Relaxed structures: Cd(0001) on Hf-ended SrHfO3(101) (orthorhombic perovskite structure)

The metal film is strained to fit the substrate, and the learned potential PET-MAD placed it. DFT then relaxed the substrate's upper half and the film's two nearest planes, with the rest of the film rigid.

The interface (68 Cd, 24 Hf, 72 O and 24 Sr atoms), relaxed in r2SCAN+rVV10:
188
Lattice="0 -8.1393 0 16.3127 0 0 0 0 32.7559" pbc="T T F"
O 6.045 -7.808 5.519
O 14.201 -7.808 5.519
O 6.045 -4.402 5.519
O 14.201 -4.402 5.519
O 2.281 -3.724 5.5
O 10.437 -3.724 5.5
O 2.281 -0.348 5.5
O 10.438 -0.348 5.5
Sr 0.369 -2.035 5.574
Sr 4.061 -2.036 5.59
Sr 8.526 -2.035 5.574
Sr 12.217 -2.036 5.59
Sr 4.154 -6.105 5.717
Sr 7.92 -6.105 5.688
Sr 12.31 -6.105 5.717
Sr 16.077 -6.105 5.688
O 1.788 -6.105 7.154
O 9.945 -6.105 7.154
O 0.062 -3.698 7.348
O 8.219 -3.698 7.348
O 0.062 -0.373 7.348
O 8.219 -0.373 7.348
O 5.749 -2.035 7.35
O 13.905 -2.035 7.35
Hf 2.1 -8.119 7.498
Hf 10.256 -8.119 7.498
Hf 2.1 -4.091 7.498
Hf 6.171 -4.058 7.513
Hf 10.256 -4.091 7.498
Hf 14.327 -4.058 7.513
Hf 6.171 -0.013 7.513
Hf 14.327 -0.013 7.513
O 4.136 -7.763 7.739
O 12.293 -7.763 7.739
O 4.136 -4.447 7.738
O 12.293 -4.447 7.738
O 6.572 -6.105 7.79
O 14.728 -6.105 7.79
O 2.399 -2.035 7.832
O 10.555 -2.035 7.832
Sr 0.141 -2.035 9.475
Sr 4.247 -2.035 9.549
Sr 8.297 -2.035 9.475
Sr 12.403 -2.035 9.549
O 1.866 -7.838 9.585
O 10.022 -7.838 9.585
O 1.866 -4.372 9.585
O 10.022 -4.372 9.585
O 6.409 -3.755 9.592
O 14.565 -3.755 9.592
O 6.409 -0.316 9.592
O 14.565 -0.316 9.592
Sr 4.013 -6.105 9.701
Sr 8.139 -6.105 9.743
Sr 12.169 -6.105 9.701
Sr 16.295 -6.105 9.743
O 5.95 -6.108 11.278
O 14.09 -6.108 11.312
O 4.13 -3.787 11.426
O 12.287 -3.779 11.413
O 1.762 -2.035 11.374
O 9.922 -2.029 11.371
O 4.127 -0.288 11.387
O 12.287 -0.284 11.356
Hf 2.074 -4.068 11.609
Hf 6.181 -4.065 11.604
Hf 10.241 -4.059 11.608
Hf 14.342 -4.065 11.604
Hf 2.081 -0.007 11.617
Hf 6.175 -0.01 11.608
Hf 10.25 -0.001 11.609
Hf 14.329 -0.012 11.608
O 0.051 -4.393 11.843
O 8.211 -4.367 11.835
O 0.049 -7.837 11.886
O 8.21 -7.85 11.887
O 2.427 -6.108 11.89
O 10.577 -6.098 11.896
O 6.379 -2.038 12.007
O 14.557 -2.037 11.972
Sr 4.219 -2.068 13.637
Sr 12.417 -2.076 13.621
O 14.006 -7.911 13.673
O 5.873 -7.817 13.664
O 5.997 -4.42 13.661
O 14.108 -4.313 13.66
O 2.243 -3.721 13.661
O 10.405 -3.689 13.671
Sr 0.094 -2.053 13.705
Sr 8.283 -2.047 13.687
O 2.326 -0.359 13.692
O 10.544 -0.336 13.664
Sr 4.069 -6.088 13.824
Sr 8.135 -6.067 13.776
Sr 12.263 -6.074 13.835
Sr 16.279 -6.096 13.816
O 10.158 -6.073 15.323
O 6.143 -2.038 15.291
O 0.042 -0.077 15.342
O 8.204 -0.035 15.276
O 2.03 -6.13 15.365
O 0.044 -4.008 15.378
O 8.2 -3.998 15.414
O 14.257 -2.026 15.388
Hf 10.232 -8.128 15.574
Hf 14.315 -8.128 15.623
Hf 2.083 -4.063 15.609
Hf 6.156 -4.066 15.61
Hf 14.308 -4.078 15.636
Hf 10.249 -4.018 15.624
Hf 2.071 -0.052 15.63
Hf 6.177 -0.014 15.584
O 4.124 -4.139 15.653
O 12.269 -4.138 15.704
O 14.469 -6.102 15.767
O 4.13 -8.115 15.881
O 12.263 -7.935 15.929
O 6.29 -6.113 15.943
O 10.217 -1.986 16.024
O 2.085 -2.066 16.069
Cd 12.064 -7.114 18.18
Cd 6.261 -6.135 18.321
Cd 4.274 -0.267 18.315
Cd 10.041 -1.581 18.396
Cd 2.371 -2.569 18.468
Cd 9.181 -6.758 18.647
Cd 3.39 -5.5 18.61
Cd 0.49 -5.072 18.573
Cd 8.089 -3.829 18.614
Cd 15.796 -2.229 18.676
Cd 12.922 -1.836 18.715
Cd 7.177 -0.861 18.714
Cd 11.026 -4.359 18.844
Cd 5.23 -3.156 18.791
Cd 1.43 -7.901 18.92
Cd 14.868 -7.511 18.857
Cd 13.911 -4.673 18.88
Cd 4.657 -6.678 21.245
Cd 7.512 -7.145 21.319
Cd 8.473 -1.882 21.312
Cd 13.239 -8.101 21.376
Cd 10.391 -7.618 21.4
Cd 1.796 -6.165 21.422
Cd 15.217 -5.717 21.429
Cd 12.301 -5.236 21.448
Cd 9.405 -4.766 21.416
Cd 6.542 -4.29 21.428
Cd 3.669 -3.792 21.367
Cd 0.809 -3.324 21.369
Cd 14.232 -2.829 21.438
Cd 11.333 -2.335 21.361
Cd 5.594 -1.394 21.405
Cd 2.741 -0.931 21.405
Cd 16.148 -0.467 21.443
Cd 1.429 -7.996 24.042
Cd 14.863 -7.517 24.042
Cd 11.984 -7.039 24.042
Cd 9.106 -6.56 24.042
Cd 6.227 -6.081 24.042
Cd 3.348 -5.602 24.042
Cd 0.47 -5.123 24.042
Cd 13.904 -4.645 24.042
Cd 11.025 -4.166 24.042
Cd 8.146 -3.687 24.042
Cd 5.267 -3.208 24.042
Cd 2.389 -2.73 24.042
Cd 15.823 -2.251 24.042
Cd 12.944 -1.772 24.042
Cd 10.065 -1.293 24.042
Cd 7.186 -0.815 24.042
Cd 4.308 -0.336 24.042
Cd 10.385 -7.677 26.828
Cd 7.506 -7.198 26.828
Cd 4.628 -6.719 26.828
Cd 1.749 -6.241 26.828
Cd 15.183 -5.762 26.828
Cd 12.304 -5.283 26.828
Cd 9.425 -4.804 26.828
Cd 6.547 -4.326 26.828
Cd 3.668 -3.847 26.828
Cd 0.789 -3.368 26.828
Cd 14.223 -2.889 26.828
Cd 11.345 -2.41 26.828
Cd 8.466 -1.932 26.828
Cd 5.587 -1.453 26.828
Cd 2.709 -0.974 26.828
Cd 16.142 -0.495 26.828
Cd 13.264 -0.016 26.828

The strained film alone (68 Cd atoms), relaxed in r2SCAN+rVV10:
68
Lattice="0 -8.1393 0 16.3127 0 0 0 0 32.7559" pbc="T T F"
Cd 11.989 -7.06 18.612
Cd 6.229 -6.103 18.646
Cd 1.423 -8.003 18.739
Cd 14.87 -7.526 18.725
Cd 9.11 -6.596 18.682
Cd 3.353 -5.607 18.679
Cd 0.475 -5.129 18.67
Cd 13.905 -4.655 18.719
Cd 11.023 -4.198 18.725
Cd 8.139 -3.721 18.678
Cd 5.264 -3.224 18.701
Cd 2.385 -2.734 18.665
Cd 15.817 -2.262 18.673
Cd 12.943 -1.789 18.684
Cd 10.059 -1.339 18.658
Cd 7.186 -0.839 18.698
Cd 4.303 -0.349 18.653
Cd 13.264 -8.102 21.393
Cd 10.395 -7.632 21.39
Cd 7.512 -7.148 21.396
Cd 4.636 -6.669 21.401
Cd 1.755 -6.191 21.401
Cd 15.188 -5.708 21.407
Cd 12.308 -5.24 21.403
Cd 9.431 -4.761 21.409
Cd 6.555 -4.278 21.41
Cd 3.675 -3.797 21.4
Cd 0.799 -3.319 21.404
Cd 14.231 -2.836 21.412
Cd 11.351 -2.36 21.407
Cd 8.472 -1.881 21.401
Cd 5.59 -1.402 21.399
Cd 2.719 -0.926 21.407
Cd 16.147 -0.446 21.415
Cd 1.429 -7.996 24.042
Cd 14.863 -7.517 24.042
Cd 11.984 -7.039 24.042
Cd 9.106 -6.56 24.042
Cd 6.227 -6.081 24.042
Cd 3.348 -5.602 24.042
Cd 0.47 -5.123 24.042
Cd 13.904 -4.645 24.042
Cd 11.025 -4.166 24.042
Cd 8.146 -3.687 24.042
Cd 5.267 -3.208 24.042
Cd 2.389 -2.73 24.042
Cd 15.823 -2.251 24.042
Cd 12.944 -1.772 24.042
Cd 10.065 -1.293 24.042
Cd 7.186 -0.815 24.042
Cd 4.308 -0.336 24.042
Cd 10.385 -7.677 26.828
Cd 7.506 -7.198 26.828
Cd 4.628 -6.719 26.828
Cd 1.749 -6.241 26.828
Cd 15.183 -5.762 26.828
Cd 12.304 -5.283 26.828
Cd 9.425 -4.804 26.828
Cd 6.547 -4.326 26.828
Cd 3.668 -3.847 26.828
Cd 0.789 -3.368 26.828
Cd 14.223 -2.889 26.828
Cd 11.345 -2.41 26.828
Cd 8.466 -1.932 26.828
Cd 5.587 -1.453 26.828
Cd 2.709 -0.974 26.828
Cd 16.142 -0.495 26.828
Cd 13.264 -0.016 26.828

The substrate's slab alone (24 Hf, 72 O and 24 Sr atoms), relaxed in r2SCAN+rVV10:
120
Lattice="0 -8.1393 0 16.3127 0 0 0 0 32.7559" pbc="T T F"
O 6.045 -7.808 5.519
O 14.201 -7.808 5.519
O 6.045 -4.402 5.519
O 14.201 -4.402 5.519
O 2.281 -3.724 5.5
O 10.437 -3.724 5.5
O 2.281 -0.348 5.5
O 10.438 -0.348 5.5
Sr 0.369 -2.035 5.574
Sr 4.061 -2.036 5.59
Sr 8.526 -2.035 5.574
Sr 12.217 -2.036 5.59
Sr 4.154 -6.105 5.717
Sr 7.92 -6.105 5.688
Sr 12.31 -6.105 5.717
Sr 16.077 -6.105 5.688
O 1.788 -6.105 7.154
O 9.945 -6.105 7.154
O 0.062 -3.698 7.348
O 8.219 -3.698 7.348
O 0.062 -0.373 7.348
O 8.219 -0.373 7.348
O 5.749 -2.035 7.35
O 13.905 -2.035 7.35
Hf 2.1 -8.119 7.498
Hf 10.256 -8.119 7.498
Hf 2.1 -4.091 7.498
Hf 6.171 -4.058 7.513
Hf 10.256 -4.091 7.498
Hf 14.327 -4.058 7.513
Hf 6.171 -0.013 7.513
Hf 14.327 -0.013 7.513
O 4.136 -7.763 7.739
O 12.293 -7.763 7.739
O 4.136 -4.447 7.738
O 12.293 -4.447 7.738
O 6.572 -6.105 7.79
O 14.728 -6.105 7.79
O 2.399 -2.035 7.832
O 10.555 -2.035 7.832
Sr 0.141 -2.035 9.475
Sr 4.247 -2.035 9.549
Sr 8.297 -2.035 9.475
Sr 12.403 -2.035 9.549
O 1.866 -7.838 9.585
O 10.022 -7.838 9.585
O 1.866 -4.372 9.585
O 10.022 -4.372 9.585
O 6.409 -3.755 9.592
O 14.565 -3.755 9.592
O 6.409 -0.316 9.592
O 14.565 -0.316 9.592
Sr 4.013 -6.105 9.701
Sr 8.139 -6.105 9.743
Sr 12.169 -6.105 9.701
Sr 16.295 -6.105 9.743
O 5.948 -6.104 11.267
O 14.104 -6.104 11.267
O 4.13 -3.784 11.391
O 12.287 -3.784 11.391
O 1.767 -2.034 11.364
O 9.923 -2.034 11.364
O 4.131 -0.284 11.391
O 12.287 -0.284 11.391
Hf 2.083 -4.062 11.612
Hf 6.18 -4.064 11.605
Hf 10.239 -4.062 11.612
Hf 14.337 -4.064 11.605
Hf 2.083 -0.007 11.612
Hf 6.18 -0.004 11.605
Hf 10.239 -0.007 11.612
Hf 14.337 -0.004 11.605
O 0.053 -7.83 11.861
O 8.209 -7.83 11.861
O 2.427 -6.104 11.9
O 10.583 -6.104 11.9
O 0.053 -4.378 11.861
O 8.209 -4.378 11.861
O 6.386 -2.034 12.009
O 14.542 -2.034 12.009
O 5.927 -7.823 13.66
O 14.083 -7.823 13.66
O 5.925 -4.379 13.66
O 14.082 -4.379 13.66
O 2.293 -3.724 13.673
O 10.449 -3.724 13.673
Sr 4.247 -2.034 13.677
Sr 12.404 -2.034 13.677
O 2.293 -0.345 13.673
O 10.449 -0.345 13.673
Sr 0.014 -6.103 13.838
Sr 8.171 -6.103 13.838
Sr 0.102 -2.034 13.753
Sr 8.259 -2.034 13.753
Sr 4.054 -6.103 13.876
Sr 12.21 -6.103 13.876
O 2.031 -6.103 15.45
O 10.187 -6.103 15.45
O 0.045 -4.027 15.396
O 8.201 -4.027 15.395
O 6.15 -2.033 15.4
O 14.306 -2.033 15.4
O 0.045 -0.04 15.395
O 8.202 -0.04 15.395
Hf 6.146 -8.102 15.587
Hf 14.302 -8.102 15.587
Hf 6.145 -4.102 15.588
Hf 14.302 -4.102 15.588
Hf 2.102 -4.004 15.609
Hf 10.259 -4.004 15.609
Hf 2.103 -0.063 15.608
Hf 10.259 -0.063 15.608
O 4.123 -8.09 15.78
O 12.279 -8.09 15.78
O 4.123 -4.115 15.781
O 12.279 -4.115 15.781
O 6.285 -6.102 15.916
O 14.441 -6.102 15.916
O 2.033 -2.034 16.038
O 10.189 -2.034 16.038

The strained film alone (68 Cd atoms), relaxed in r2SCAN+rVV10:
68
Lattice="0 -8.1393 0 16.3127 0 0 0 0 32.7559" pbc="T T F"
Cd 14.301 -7.743 18.388
Cd 11.422 -7.264 18.388
Cd 8.544 -6.786 18.387
Cd 5.665 -6.307 18.388
Cd 2.786 -5.828 18.388
Cd 16.22 -5.349 18.388
Cd 13.341 -4.871 18.388
Cd 10.463 -4.392 18.388
Cd 7.584 -3.913 18.388
Cd 4.705 -3.434 18.387
Cd 1.827 -2.956 18.387
Cd 15.261 -2.477 18.388
Cd 12.382 -1.998 18.388
Cd 9.503 -1.519 18.388
Cd 6.625 -1.04 18.387
Cd 3.746 -0.562 18.388
Cd 0.867 -0.083 18.387
Cd 9.862 -7.853 21.107
Cd 6.983 -7.375 21.108
Cd 4.105 -6.896 21.108
Cd 1.226 -6.417 21.108
Cd 14.66 -5.938 21.108
Cd 11.781 -5.46 21.108
Cd 8.902 -4.981 21.108
Cd 6.024 -4.502 21.107
Cd 3.145 -4.023 21.107
Cd 0.266 -3.544 21.108
Cd 13.7 -3.066 21.108
Cd 10.822 -2.587 21.108
Cd 7.943 -2.108 21.108
Cd 5.064 -1.629 21.107
Cd 2.185 -1.151 21.107
Cd 15.619 -0.672 21.107
Cd 12.741 -0.193 21.107
Cd 14.316 -7.738 23.733
Cd 11.438 -7.259 23.733
Cd 8.559 -6.78 23.733
Cd 5.68 -6.301 23.733
Cd 2.802 -5.823 23.733
Cd 16.236 -5.344 23.733
Cd 13.357 -4.865 23.733
Cd 10.478 -4.386 23.733
Cd 7.599 -3.908 23.733
Cd 4.721 -3.429 23.733
Cd 1.842 -2.95 23.733
Cd 15.276 -2.471 23.733
Cd 12.397 -1.993 23.733
Cd 9.519 -1.514 23.733
Cd 6.64 -1.035 23.733
Cd 3.761 -0.556 23.733
Cd 0.883 -0.077 23.733
Cd 9.839 -7.897 26.518
Cd 6.96 -7.419 26.518
Cd 4.081 -6.94 26.518
Cd 1.202 -6.461 26.518
Cd 14.636 -5.982 26.518
Cd 11.758 -5.503 26.518
Cd 8.879 -5.025 26.518
Cd 6 -4.546 26.518
Cd 3.122 -4.067 26.518
Cd 0.243 -3.588 26.518
Cd 13.677 -3.11 26.518
Cd 10.798 -2.631 26.518
Cd 7.919 -2.152 26.518
Cd 5.041 -1.673 26.518
Cd 2.162 -1.195 26.518
Cd 15.596 -0.716 26.518
Cd 12.717 -0.237 26.518
